Computed properties of CaAlIn (I4/mmm)

CaAlIn was modelled from CaMgIn (I4/mmm; itself a constructed crystal) by replacing Mg by Al.

How was it computed?
Our DFT code relaxed the cell in r2SCAN, with our DFT code's soft PAW datasets, plane waves to 500 eV, Gaussian smearing of 0.1 eV. A copy was also relaxed with PBEsol (our DFT code).

Computing times, on virtual CPUs of a shared AMD EPYC server
Method | k-points | One run
r2SCAN (our DFT code) | 8×8×8 | 42 s on 1 CPU
PBEsol (our DFT code) | 8×8×8 | 18 s on 1 CPU
rMS-RPBEl (VASP) | 8×8×8 | not given
r2SCAN+SOC (our DFT code) | 8×8×8 | 79 s on 1 CPU
HSE06 (our DFT code) | 7×7×7 | 30 s on 6 CPUs
One run is the wall time to compute the 6-atom cell from scratch, at fixed geometry with those k-points, plus any analysis of its bands, orbitals and charges, which differs between methods.

The plasma energy is the unscreened one, from the bands' slopes on the Fermi surface, which was sampled on a fine grid of its own, and not on the k-mesh. It is not the plasmon's energy, which is shifted by transitions between bands. Among metals that have been measured, Drude fits to optical data mostly come within 10% of such values for simple and noble metals. They are up to about 40% lower for transition metals and their compounds, and lower still for strongly correlated ones. The mean over directions is a root mean square. The resistivity is only the part that phonons cause in a perfect, ordered crystal, by the Boltzmann equation with harmonic phonons and no thermal expansion. In tests, half of 74 compounds measured 1.1 to 2 times r2SCAN's value, or 1.2 to 2.1 times PBEsol's, in part from their defects. A quarter measured more, carbides often several times as much, and a few about a third less than was computed. The mean over directions is the inverse of the mean conductivity, and is near a polycrystal's value.

Where are the atoms?
The crystal is tetragonal (I4/mmm). Its primitive cell in POSCAR format:
CaAlIn
1.0
0 -4.3804 0
-4.3804 0 0
2.1902 -2.1902 -7.8786
Al Ca In
2 2 2
Direct
0.5 0 0
0 0.5 0
0.1627 0.8373 0.6746
0.8373 0.1627 0.3254
0.3772 0.6228 0.2456
0.6228 0.3772 0.7544

What does the calculation predict?
Formation energy (eV/atom): r2SCAN gives −0.340, PBEsol gives −0.300
Volume per atom (Å³): r2SCAN gives 25.20, PBEsol gives 24.56
Resistivity from phonons at 300 K (mean over directions), in μΩ cm: r2SCAN gives 25.2, PBEsol gives 23.1
Drude plasma energy (mean over directions), in eV: r2SCAN gives 4.77, PBEsol gives 4.60

It has no band gap in r2SCAN. It has none in HSE06 either.

What is known of its stability?
At 0 K, r2SCAN finds no imaginary vibration in a supercell of 162 atoms, though the machine-learned potential PET-OMat-S finds it unstable, with imaginary vibration in a supercell of 24 atoms (down to 25i cm⁻¹).